Relaxed surfaces of HfVS3 (C2/m)

Miller indices refer to the conventional cell with roughly a = 6.1 Å, b = 10.5 Å, c = 6.2 Å, beta = 109.5°. A slab's termination, or an adsorbate's site, needn't be the most stable one. Unless it was free, the lattice is the bulk crystal's, which may come from another functional.

A (001) slab with H added as an adsorbate (1 H, 8 Hf, 24 S and 8 V atoms, net moment 1 μB), relaxed in RPBE with the first 21 atoms held:
41
Lattice="6.2663 0 0 0 10.7791 0 0 0 26.8402" pbc="T T F"
V 1.082 5.39 6.956
S 2.152 3.525 7.661
S 5.179 5.39 7.666
S 2.152 7.254 7.661
S 2.047 0 7.821
S 5.246 1.749 7.757
S 5.246 9.03 7.757
V 3.089 5.39 9.094
Hf 3.193 1.736 9.211
Hf 0.01 3.507 9.228
Hf 0.01 7.272 9.228
Hf 3.193 9.044 9.211
V 6.243 0 9.273
S 4.161 3.7 10.63
S 1.048 5.39 10.646
S 4.161 7.079 10.63
S 1.053 1.766 10.705
S 1.053 9.013 10.705
S 4.176 0 10.772
V 2.066 0 12.151
V 5.27 5.39 12.189
S 0.018 3.627 13.626
S 3.181 5.39 13.582
S 0.025 7.153 13.623
S 0.025 0.002 13.707
S 3.168 1.724 13.669
S 3.177 9.057 13.665
Hf 1.086 1.898 15.097
Hf 4.162 3.655 15.144
V 1.098 5.39 15.063
Hf 4.169 7.129 15.14
Hf 1.09 8.885 15.089
V 4.146 0 15.201
S 5.302 5.392 16.529
S 5.192 1.804 16.634
S 2.098 3.64 16.581
S 2.107 7.145 16.574
S 5.199 8.972 16.63
S 2.136 0.001 16.651
V 0.017 0 17.49
H 0.104 0.003 19.148

A (001) slab with N added as an adsorbate (8 Hf, 1 N, 24 S and 8 V atoms, net moment 3 μB), relaxed in RPBE with the first 21 atoms held:
41
Lattice="6.2663 0 0 0 10.7791 0 0 0 26.8402" pbc="T T F"
V 1.082 5.39 6.956
S 2.152 3.525 7.661
S 5.179 5.39 7.666
S 2.152 7.254 7.661
S 2.047 0 7.821
S 5.246 1.749 7.757
S 5.246 9.03 7.757
V 3.089 5.39 9.094
Hf 3.193 1.736 9.211
Hf 0.01 3.507 9.228
Hf 0.01 7.272 9.228
Hf 3.193 9.044 9.211
V 6.243 0 9.273
S 4.161 3.7 10.63
S 1.048 5.39 10.646
S 4.161 7.079 10.63
S 1.053 1.766 10.705
S 1.053 9.013 10.705
S 4.176 0 10.772
V 2.066 0 12.151
V 5.27 5.39 12.189
S 0.015 3.625 13.599
S 3.175 5.39 13.562
S 0.014 7.154 13.599
S 0.02 0 13.655
S 3.181 1.719 13.656
S 3.181 9.059 13.657
V 1.082 5.39 15.033
Hf 1.077 1.896 15.054
Hf 4.154 3.656 15.133
Hf 4.154 7.123 15.134
Hf 1.077 8.882 15.054
V 4.213 0 15.165
S 2.089 3.639 16.544
S 5.298 5.389 16.511
S 2.089 7.14 16.544
S 2.12 0 16.593
S 5.213 1.806 16.614
S 5.213 8.973 16.614
V 0.017 0 17.633
N 6.245 0 19.188

A (001) slab (8 Hf, 24 S and 8 V atoms), relaxed in RPBE with the first 21 atoms held:
40
Lattice="6.2663 0 0 0 10.7791 0 0 0 26.8402" pbc="T T F"
V 1.082 5.39 6.956
S 2.152 3.525 7.661
S 5.179 5.39 7.666
S 2.152 7.254 7.661
S 2.047 0 7.821
S 5.246 1.749 7.757
S 5.246 9.03 7.757
V 3.089 5.39 9.094
Hf 3.193 1.736 9.211
Hf 0.01 3.507 9.228
Hf 0.01 7.272 9.228
Hf 3.193 9.044 9.211
V 6.243 0 9.273
S 4.161 3.7 10.63
S 1.048 5.39 10.646
S 4.161 7.079 10.63
S 1.053 1.766 10.705
S 1.053 9.013 10.705
S 4.176 0 10.772
V 2.066 0 12.151
V 5.27 5.39 12.189
S 0.018 3.623 13.633
S 3.162 5.39 13.568
S 0.017 7.156 13.633
S 0.024 0 13.693
S 3.177 1.688 13.711
S 3.177 9.091 13.711
Hf 1.061 1.882 15.111
Hf 4.144 3.653 15.128
V 1.093 5.39 15.066
Hf 4.144 7.125 15.129
Hf 1.061 8.896 15.111
V 4.257 0 15.248
S 5.289 5.389 16.518
S 2.09 3.64 16.581
S 2.09 7.138 16.582
S 2.16 0 16.674
S 5.187 1.865 16.68
S 5.187 8.913 16.68
V 6.259 0 17.379
